Relaxed surfaces of RbCu9Sn4 (R-3m)

Miller indices refer to the conventional cell with roughly a = 4.2 Å, c = 52.1 Å. A slab's termination, or an adsorbate's site, needn't be the most stable one. Unless it was free, the lattice is the bulk crystal's, which may come from another functional.

A (12-35) slab (72 Cu, 8 Rb and 32 Sn atoms), relaxed in r2SCAN+rVV10 with the first 43 atoms held:
112
Lattice="10.8454 0 0 -0.7747 17.6431 0 0 0 26.3981" pbc="T T F"
Sn 6.197 6.646 11.201
Cu 3.873 10.545 11.248
Cu 8.521 4.658 11.397
Cu 3.873 12.909 11.55
Cu 0 3.034 11.641
Rb 1.549 16.793 11.595
Cu 6.197 11.285 11.793
Cu 0 5.397 11.943
Sn 8.521 9.296 11.99
Sn 6.197 13.912 12.129
Cu 2.324 3.748 12.183
Cu 0 7.886 12.261
Cu 8.521 12.025 12.339
Sn 4.648 1.861 12.393
Sn 2.324 6.476 12.532
Cu 0 10.375 12.579
Cu 4.648 4.488 12.728
Cu 0 12.739 12.881
Rb 8.521 16.623 12.926
Cu 6.972 2.864 12.972
Cu 2.324 11.115 13.124
Cu 6.972 5.227 13.274
Sn 4.648 9.126 13.321
Cu 9.296 3.578 13.514
Sn 2.324 13.741 13.46
Cu 6.972 7.716 13.592
Sn 0.775 1.691 13.724
Cu 4.648 11.855 13.67
Sn 9.296 6.306 13.863
Cu 6.972 10.205 13.91
Cu 0.775 4.318 14.059
Cu 6.972 12.569 14.212
Cu 3.099 2.693 14.303
Rb 4.648 16.453 14.257
Cu 9.296 10.945 14.455
Cu 3.099 5.057 14.605
Sn 0.775 8.956 14.652
Cu 5.423 3.408 14.845
Sn 9.296 13.571 14.791
Cu 3.099 7.546 14.923
Cu 0.775 11.684 15.001
Sn 7.747 1.521 15.055
Sn 5.423 6.136 15.194
Sn 7.25 12.443 7.735
Sn 9.294 9.935 8.05
Sn 5.49 4.56 8.292
Cu 0.728 5.845 8.262
Cu 2.913 4.47 8.356
Sn 2.933 7.171 8.411
Rb 9.368 16.778 8.368
Cu 0.604 8.41 8.468
Cu 9.714 12.599 8.535
Cu 0.784 10.95 8.725
Rb 5.414 0.62 8.848
Cu 5.453 7.253 8.806
Cu 1.222 13.306 8.955
Cu 7.788 3.548 9.117
Cu 7.612 5.895 9.149
Sn 5.31 9.857 9.099
Cu 3.149 11.663 9.204
Sn 3.612 14.246 9.291
Sn 1.42 2.466 9.494
Cu 7.61 8.355 9.53
Cu 10.124 4.209 9.56
Cu 5.507 12.426 9.693
Sn 9.857 6.879 9.93
Cu 7.669 10.776 9.948
Cu 7.864 13.178 10.231
Cu 3.844 3.238 10.288
Cu 1.592 4.96 10.258
Cu 3.936 5.634 10.516
Cu 10.015 11.351 10.551
Sn 1.587 9.434 10.676
Sn -0.594 14.075 10.718
Cu 6.141 3.924 10.912
Cu 3.857 8.059 10.935
Sn 8.537 1.995 10.99
Cu 1.541 12.149 11.054
Cu 7.752 4.185 15.33
Cu 3.064 10.001 15.336
Cu 10.065 2.387 15.65
Cu 5.409 10.687 15.637
Cu 3.077 12.402 15.598
Cu 10.097 4.81 15.864
Sn 8.024 8.723 15.94
Cu 1.492 3.148 16.034
Rb 0.788 16.295 16.051
Cu 7.692 11.508 16.196
Sn 5.408 13.397 16.188
Cu 10.283 7.214 16.379
Sn 3.718 1.635 16.725
Cu 3.987 4.184 16.725
Sn 1.754 5.792 16.83
Cu 10.292 9.677 16.781
Cu 9.996 12.054 16.824
Cu 6.183 2.422 16.931
Cu 1.596 8.39 17.033
Cu 6.333 4.745 17.231
Cu 8.549 3.209 17.41
Cu 6.39 7.213 17.399
Sn 4.096 8.444 17.398
Cu 4.111 11.14 17.544
Sn 1.524 11.09 17.561
Rb 7.523 16.537 17.587
Cu 6.318 9.683 17.704
Sn 8.545 5.842 17.92
Sn 0.042 1.883 18.099
Cu 6.366 11.99 18.123
Cu -0.124 4.419 18.155
Cu 8.504 10.631 18.203
Cu 2.183 3.447 18.25
Rb 3.42 13.653 19.482
